Relaxed surfaces of OsIrTeSSbSe (Pc)

Miller indices refer to the conventional cell with roughly a = 6.1 Å, b = 6.1 Å, c = 6.1 Å, beta = 88.5°. A slab's termination, or an adsorbate's site, needn't be the most stable one. Unless it was free, the lattice is the bulk crystal's, which may come from another functional.

A (010) slab (4 Ir, 4 Os, 4 S, 4 Sb, 4 Se and 4 Te atoms), relaxed in r2SCAN+rVV10:
24
Lattice="6.1265 0 0 0.1568 6.1378 0 0 0 25.118" pbc="T T F"
Se 2.29 0.768 7.141
S 0.929 3.88 7.38
Os 2.954 2.977 8.042
Ir 0.259 6.025 8.001
Te 5.397 2.277 8.6
Sb 3.936 5.324 8.62
Te 2.337 2.273 10.34
Sb 0.868 5.299 10.343
Os 6.101 3.033 11.122
Ir 3.236 6.042 11.065
Se 5.359 0.707 11.783
S 3.869 3.753 11.815
Se 2.295 0.707 13.335
S 0.805 3.753 13.303
Os 3.038 3.033 13.996
Ir 0.173 6.042 14.053
Te 5.401 2.273 14.778
Sb 3.931 5.299 14.775
Te 2.334 2.277 16.517
Sb 0.872 5.324 16.498
Os 6.017 2.977 17.076
Ir 3.322 6.025 17.117
S 3.992 3.88 17.738
Se 5.353 0.768 17.977

A (100) slab (4 Ir, 4 Os, 4 S, 4 Sb, 4 Se and 4 Te atoms), relaxed in r2SCAN+rVV10 with the first 12 atoms held:
24
Lattice="6.1177 0 0 0 6.1265 0 0 0 25.0665" pbc="T T F"
Sb 0.801 0.873 10.216
Sb 5.317 3.937 10.216
Ir 4.536 0.174 10.95
Ir 1.582 3.237 10.95
Se 3.828 2.467 11.739
Se 2.289 5.53 11.739
Te 0.806 2.507 13.328
Te 5.311 5.57 13.328
Os 1.631 0.155 14.071
Os 4.487 3.218 14.071
S 3.808 0.965 14.798
S 2.31 4.028 14.798
Te 0.785 2.249 7.142
Te 5.332 5.312 7.142
Os 4.485 3.014 8.048
Os 1.633 6.077 8.048
S 3.797 0.774 8.647
S 2.32 3.838 8.647
Sb 0.805 1.055 16.4
Sb 5.313 4.118 16.4
Ir 4.43 0.402 16.9
Ir 1.687 3.465 16.9
Se 3.804 2.575 17.89
Se 2.314 5.638 17.89

A (001) slab (4 Ir, 4 Os, 4 S, 4 Sb, 4 Se and 4 Te atoms), relaxed in r2SCAN+rVV10 with the first 12 atoms held:
24
Lattice="6.1177 0 0 0 6.1398 0 0 0 25.0755" pbc="T T F"
Te 0.806 3.629 10.252
Se 3.828 5.219 10.253
Os 4.487 2.868 10.944
Ir 1.582 5.987 11.043
S 2.31 2.12 11.735
Sb 5.317 0.564 11.761
Te 5.311 3.551 13.315
Se 2.289 5.141 13.315
Os 1.631 2.79 14.007
Ir 4.536 5.909 14.106
Sb 0.801 0.486 14.823
S 3.808 2.042 14.798
Te 5.407 3.713 7.156
Se 2.369 5.24 7.156
Os 1.637 3.008 8.033
Ir 4.521 6.011 8.078
Sb 0.815 0.63 8.627
S 3.822 2.189 8.648
Te 0.799 3.457 16.457
Se 3.879 5.024 16.466
Os 4.424 2.59 16.87
Ir 1.613 5.865 17.077
S 2.419 1.842 17.668
Sb 5.423 0.421 18
